Relaxed point defects in Cu2ZnGeTe4 (I-42m)

Each is one defect in a periodic cell, named by the atoms that it adds and removes. Nearby atoms may have rearranged, and its site needn't be the most stable one. Unless it was free, the lattice is the bulk crystal's, which may come from another functional.

Zn in place of one Ge atom (Cu12Ge5Te24Zn7, charge -2), relaxed in r2SCAN+rVV10:
48
Lattice="2.9976 -8.9927 -5.9572 2.9976 8.9927 -5.9572 8.9927 -2.9976 5.9572" pbc="T T T"
Zn 5.987 -0.016 -11.869
Cu 6.007 -3 -8.929
Cu 8.987 -0.027 -8.934
Cu 5.951 3.014 -8.943
Te 4.502 -4.511 -7.534
Te 7.483 -1.503 -7.519
Te 4.512 1.483 -7.527
Ge 5.996 -6.013 -5.957
Zn 8.965 -2.966 -6.002
Zn 6.001 -0.009 -5.964
Zn 3.069 2.974 -6.007
Ge 6.01 5.975 -5.956
Zn 3.027 -2.962 -5.933
Ge 11.97 0.003 -5.949
Zn 8.944 2.95 -5.895
Te 7.483 -4.504 -4.381
Te 4.503 -1.494 -4.4
Te 10.468 -1.483 -4.389
Te 7.467 1.477 -4.382
Te 4.508 4.504 -4.376
Te 4.495 -7.476 -4.348
Te 13.464 -4.497 -4.323
Cu 8.981 -6.001 -2.982
Cu 5.969 -3.007 -2.987
Cu 11.973 -2.952 -2.97
Cu 2.987 -0.032 -2.989
Cu 8.994 0.035 -2.981
Cu 6.019 3.008 -2.98
Te 10.486 -10.49 -1.557
Te 7.486 -7.503 -1.577
Te 4.494 -4.517 -1.569
Te 10.48 -4.485 -1.585
Te 7.515 -1.523 -1.614
Te 4.483 1.501 -1.608
Te 10.5 1.5 -1.551
Te 7.506 4.492 -1.556
Te 1.494 -1.507 -1.542
Ge 9.004 -2.989 0.001
Zn 6.004 -0.014 -0.047
Ge 9.019 3.012 0.003
Te 10.476 -7.481 1.55
Te 7.501 -4.485 1.571
Te 4.505 -1.494 1.561
Te 10.504 -1.494 1.576
Te 7.495 1.506 1.557
Cu 8.995 -5.992 2.979
Cu 5.993 -2.993 2.976
Cu 8.993 -0.007 2.971

Zn in place of one Ge atom (Cu12Ge5Te24Zn7, charge -1, atomic moments summing to 0.8 μB), relaxed in r2SCAN+rVV10:
48
Lattice="2.9976 -8.9927 -5.9572 2.9976 8.9927 -5.9572 8.9927 -2.9976 5.9572" pbc="T T T"
Zn 5.987 -0.011 -11.875
Cu 6.012 -3.001 -8.93
Cu 8.988 -0.027 -8.936
Cu 5.946 3.009 -8.943
Te 4.504 -4.512 -7.543
Te 7.483 -1.497 -7.53
Te 4.514 1.482 -7.53
Ge 5.993 -6.01 -5.958
Zn 8.959 -2.966 -6.001
Zn 6.004 -0.01 -5.956
Zn 3.065 2.969 -5.997
Zn 3.028 -2.965 -5.94
Ge 11.975 0.005 -5.949
Zn 8.953 2.961 -5.902
Ge 6.01 5.981 -5.949
Te 4.496 -7.475 -4.352
Te 7.478 -4.495 -4.383
Te 4.501 -1.491 -4.405
Te 10.467 -1.482 -4.391
Te 7.477 1.485 -4.387
Te 4.516 4.496 -4.372
Te 13.469 -4.494 -4.328
Cu 8.976 -5.999 -2.985
Cu 5.954 -3.013 -2.982
Cu 11.974 -2.951 -2.965
Cu 2.984 -0.038 -2.982
Cu 8.993 0.031 -2.975
Cu 6.03 3.003 -2.969
Cu 11.993 2.995 -2.973
Te 10.485 -10.49 -1.561
Te 7.487 -7.502 -1.579
Te 4.484 -4.517 -1.57
Te 10.476 -4.484 -1.589
Te 7.51 -1.526 -1.616
Te 4.479 1.503 -1.611
Te 10.5 1.498 -1.553
Te 7.511 4.494 -1.554
Te 1.494 -1.51 -1.542
Zn 5.999 -0.011 -0.051
Ge 9 -2.992 0.004
Ge 9.016 3.007 0.01
Te 10.48 -7.476 1.552
Te 7.505 -4.485 1.578
Te 4.511 -1.491 1.566
Te 10.506 -1.498 1.577
Te 7.492 1.504 1.559
Cu 5.994 -2.996 2.977
Cu 8.993 -0.01 2.971

Ge in place of one Te atom (Cu12Ge7Te23Zn6, charge -1, atomic moments summing to 0.7 μB), relaxed in r2SCAN+rVV10:
48
Lattice="2.9976 -8.9927 -5.9572 2.9976 8.9927 -5.9572 8.9927 -2.9976 5.9572" pbc="T T T"
Cu 5.959 -3.003 -8.941
Te 7.48 -1.5 -7.559
Te 4.534 -4.532 -7.496
Te 4.497 1.473 -7.546
Zn 3.035 -3.01 -5.966
Zn 8.992 -3.011 -5.966
Ge 6.006 -0.006 -5.964
Zn 3.009 3 -5.957
Zn 3.156 -8.835 -5.819
Ge 5.846 -6.161 -5.799
Te 7.471 -4.513 -4.447
Te 13.502 -4.482 -4.413
Te 4.507 -1.473 -4.368
Te 10.505 -1.487 -4.404
Te 7.483 1.507 -4.383
Te 4.512 4.533 -4.397
Ge 4.476 -7.51 -4.249
Cu 5.912 -8.948 -3.035
Cu 3.037 -6.085 -3.031
Cu 8.958 -5.983 -3.008
Cu 6.008 -3.023 -3.003
Cu 11.984 -3.022 -2.993
Cu 2.994 0.014 -2.967
Cu 8.984 -0.008 -2.997
Cu 5.982 3.008 -2.975
Te 10.506 -10.501 -1.56
Te 7.47 -7.522 -1.637
Te 4.479 -4.535 -1.636
Te 10.479 -4.517 -1.585
Te 1.489 -1.484 -1.563
Te 7.489 -1.517 -1.585
Te 4.467 1.538 -1.553
Te 10.482 1.5 -1.587
Te 7.515 4.492 -1.595
Zn 5.995 -6.009 -0.05
Ge 9.008 -8.974 -0.031
Ge 3.024 -2.99 -0.045
Ge 9.013 -2.992 -0.016
Zn 5.981 0.031 -0.026
Ge 9.004 3.006 0.012
Te 7.493 -4.487 1.548
Te 10.528 -7.515 1.592
Te 4.47 -1.458 1.578
Te 10.479 -1.49 1.589
Te 7.499 1.513 1.575
Cu 9.006 -5.991 2.966
Cu 5.997 -2.972 2.957
Cu 8.987 0.019 3.003

Ge in place of one Cu atom (Cu11Ge7Te24Zn6, charge +3), loosely relaxed in r2SCAN+rVV10:
48
Lattice="2.9976 -8.9927 -5.9572 2.9976 8.9927 -5.9572 8.9927 -2.9976 5.9572" pbc="T T T"
Cu 5.984 -2.99 -8.942
Cu 9.008 0 -8.874
Ge 5.989 2.985 -8.923
Te 4.491 -4.508 -7.575
Te 7.497 -1.523 -7.54
Te 4.406 1.414 -7.463
Ge 6.052 -5.897 -6.01
Zn 9.025 -3.01 -5.96
Zn 3.105 -2.93 -6.019
Ge 11.968 -0.126 -6.005
Ge 6.097 -0.039 -5.914
Zn 9.069 2.899 -5.889
Ge 5.922 6.035 -5.903
Te 4.563 -7.543 -4.448
Te 7.519 -4.503 -4.364
Te 13.467 -4.525 -4.377
Te 4.507 -1.451 -4.369
Te 10.467 -1.483 -4.355
Te 7.472 1.524 -4.33
Te 4.496 4.498 -4.345
Cu 9.017 -6.005 -2.995
Cu 6.021 -2.984 -3.043
Cu 11.962 -3.016 -3.028
Cu 2.986 0.004 -2.976
Cu 8.955 -0.001 -2.973
Cu 5.975 3.005 -2.935
Cu 11.971 2.995 -2.934
Te 10.508 -10.504 -1.636
Te 7.558 -7.506 -1.565
Te 10.482 -4.498 -1.581
Te 1.5 -1.5 -1.588
Te 7.47 -1.515 -1.57
Te 4.458 1.501 -1.571
Te 10.45 1.495 -1.574
Te 7.506 4.493 -1.586
Te 4.576 -4.434 -1.521
Ge 8.997 -2.988 -0.016
Zn 5.988 0.015 0
Ge 8.973 2.999 -0.008
Zn 11.891 5.932 -0.046
Zn 11.92 0.086 0.058
Te 10.438 -7.445 1.516
Te 7.519 -4.484 1.574
Te 4.479 -1.494 1.588
Te 10.487 -1.525 1.579
Te 7.503 1.503 1.562
Cu 9.003 -0.001 2.932
Cu 5.986 -3.006 2.957

Ge in place of one Cu atom (Cu11Ge7Te24Zn6, charge +2, atomic moments summing to 0.7 μB), relaxed in r2SCAN+rVV10:
48
Lattice="2.9976 -8.9927 -5.9572 2.9976 8.9927 -5.9572 8.9927 -2.9976 5.9572" pbc="T T T"
Cu 5.983 -2.987 -8.943
Cu 9.013 -0.024 -8.885
Ge 5.988 2.98 -8.927
Te 4.496 -4.512 -7.572
Te 7.489 -1.517 -7.536
Te 4.367 1.365 -7.402
Ge 6.049 -5.93 -6.011
Zn 9.019 -3.005 -5.96
Zn 3.081 -2.932 -6.029
Ge 11.948 -0.072 -6.018
Ge 6.064 -0.047 -5.905
Zn 9.063 2.936 -5.865
Ge 5.951 6.035 -5.898
Te 4.608 -7.602 -4.507
Te 7.508 -4.5 -4.373
Te 13.476 -4.516 -4.386
Te 4.5 -1.479 -4.356
Te 10.477 -1.473 -4.37
Te 7.481 1.504 -4.339
Te 4.501 4.506 -4.346
Cu 8.993 -6.011 -2.997
Cu 6.031 -2.978 -3.025
Cu 11.955 -3.022 -3.039
Cu 2.993 0.009 -2.976
Cu 8.972 0 -2.969
Cu 5.989 3.002 -2.957
Cu 8.986 5.983 -2.986
Cu 11.973 2.991 -2.936
Te 10.49 -10.486 -1.624
Te 7.5 -7.491 -1.582
Te 10.466 -4.497 -1.597
Te 1.518 -1.521 -1.601
Te 7.497 -1.508 -1.566
Te 4.485 1.502 -1.585
Te 10.461 1.498 -1.571
Te 7.502 4.49 -1.581
Te 4.617 -4.392 -1.452
Zn 11.913 5.937 -0.071
Ge 9.001 -2.996 -0.006
Zn 5.991 0.006 -0.002
Ge 8.979 3 -0.007
Zn 11.921 0.074 0.069
Te 10.392 -7.398 1.449
Te 7.525 -4.476 1.601
Te 4.499 -1.501 1.597
Te 10.478 -1.518 1.595
Te 7.498 1.508 1.564
Cu 8.991 0.005 2.943
